Relaxed surfaces of Ti13In3 (P-6m2)

Miller indices refer to the conventional cell with roughly a = 5.9 Å, c = 9.4 Å. A slab's termination, or an adsorbate's site, needn't be the most stable one. Unless it was free, the lattice is the bulk crystal's, which may come from another functional.

A (11-20) slab (12 In and 52 Ti atoms, net moment 2.1 μB), relaxed in r2SCAN with the first 32 atoms held:
64
Lattice="9.5472 0 0 0 10.2199 0 0 0 25.0459" pbc="T T F"
Ti 2.331 0.852 10.319
Ti 7.216 0.852 10.319
Ti 0 4.27 10.3
Ti 4.774 4.26 10.318
Ti 2.331 5.962 10.321
Ti 7.216 5.962 10.321
Ti 0 9.38 10.34
Ti 4.774 9.37 10.322
Ti 0 1.68 11.795
Ti 4.774 1.701 11.795
In 2.389 3.407 11.795
In 7.158 3.407 11.795
Ti 0 6.813 11.795
In 4.774 6.813 11.795
Ti 2.331 8.516 11.795
Ti 7.216 8.516 11.795
Ti 2.331 0.852 13.271
Ti 7.216 0.852 13.271
Ti 0 4.27 13.291
Ti 4.774 4.26 13.273
Ti 2.331 5.962 13.27
Ti 7.216 5.962 13.27
Ti 0 9.38 13.25
Ti 4.774 9.37 13.268
Ti 0 1.703 14.746
In 4.774 1.703 14.746
Ti 2.331 3.406 14.746
Ti 7.216 3.406 14.746
Ti 0 6.79 14.746
Ti 4.774 6.811 14.746
In 2.389 8.517 14.746
In 7.158 8.517 14.746
Ti 0 9.264 7.435
Ti 2.068 0.951 7.502
Ti 7.479 0.951 7.502
Ti 0 3.883 7.471
Ti 4.774 4.377 7.593
Ti 2.106 5.839 7.58
Ti 7.441 5.839 7.58
Ti 4.774 9.32 7.565
In 4.774 1.702 8.732
In 2.387 8.501 8.762
In 7.161 8.501 8.762
Ti 2.358 3.37 8.908
Ti 7.189 3.37 8.908
Ti 4.774 6.837 8.87
Ti 0 1.732 8.972
Ti 0 6.793 9.021
Ti 2.352 0.915 16.244
Ti 7.195 0.915 16.244
Ti 0 4.226 16.177
Ti 4.774 4.179 16.225
Ti 2.358 6.039 16.226
Ti 7.189 6.039 16.226
Ti 0 9.346 16.24
Ti 4.774 9.31 16.295
Ti 0 1.613 17.604
Ti 4.774 1.69 17.617
Ti 0 6.47 17.625
Ti 2.317 8.601 17.633
Ti 7.23 8.601 17.633
In 2.349 3.568 17.764
In 7.198 3.568 17.764
In 4.774 6.738 17.751

A (11-21) slab (12 In and 52 Ti atoms, net moment 4.2 μB), relaxed in r2SCAN with the first 20 atoms held:
64
Lattice="10.2199 0 0 5.11 9.9927 0 0 0 25.9749" pbc="T T F"
Ti 3.409 3.69 11.578
In 8.517 3.69 11.578
Ti 5.95 8.68 11.597
Ti 11.06 8.692 11.559
Ti 4.258 0.92 12.267
Ti 9.368 0.921 12.265
Ti 6.814 6.024 12.299
In 11.923 5.968 12.282
Ti 5.96 3.255 12.985
Ti 11.07 3.254 12.99
Ti 8.517 8.251 12.987
Ti 13.65 8.251 12.987
Ti 1.704 0.485 13.676
In 6.813 0.54 13.693
Ti 4.258 5.588 13.709
Ti 9.368 5.588 13.708
In 3.407 2.819 14.397
Ti 8.519 2.819 14.397
Ti 5.95 7.821 14.378
Ti 11.06 7.809 14.416
Ti 3.933 0.372 7.487
Ti 11.069 5.248 7.674
In 6.599 2.261 7.954
Ti 1.663 2.34 8.164
Ti 9.437 7.445 8.349
Ti 4.081 7.634 8.274
Ti 8.551 4.406 8.734
In 3.481 4.622 8.685
Ti 6.183 9.645 8.75
Ti 11.298 9.546 8.794
Ti 9.264 1.728 9.34
In 6.788 6.839 9.33
Ti 4.186 1.857 9.515
Ti 12.008 6.901 9.571
Ti 8.607 9.192 10.129
Ti 11.053 4.105 10.16
Ti 5.959 4.158 10.209
Ti 13.609 9.21 10.235
Ti 9.331 6.387 10.843
In 1.66 1.422 10.906
Ti 6.793 1.382 10.872
Ti 4.29 6.481 10.856
Ti 9.392 0.025 15.139
Ti 4.249 0.12 15.133
In 6.806 5.073 15.123
Ti 11.848 5.134 15.103
Ti 8.522 7.401 15.682
Ti 5.948 2.368 15.82
Ti 11.088 2.373 15.828
Ti 13.616 7.331 15.788
Ti 12 9.562 16.443
Ti 4.184 4.702 16.457
Ti 9.302 4.688 16.535
In 6.81 9.689 16.632
Ti 11.247 6.936 17.112
Ti 5.881 6.981 17.081
In 8.521 1.977 17.266
Ti 3.539 2.061 17.291
Ti 9.373 9.036 17.611
Ti 6.377 4.072 17.848
Ti 14.36 9.176 17.759
In 11.826 4.229 17.97
Ti 6.003 1.115 18.338
Ti 3.62 6.332 18.419
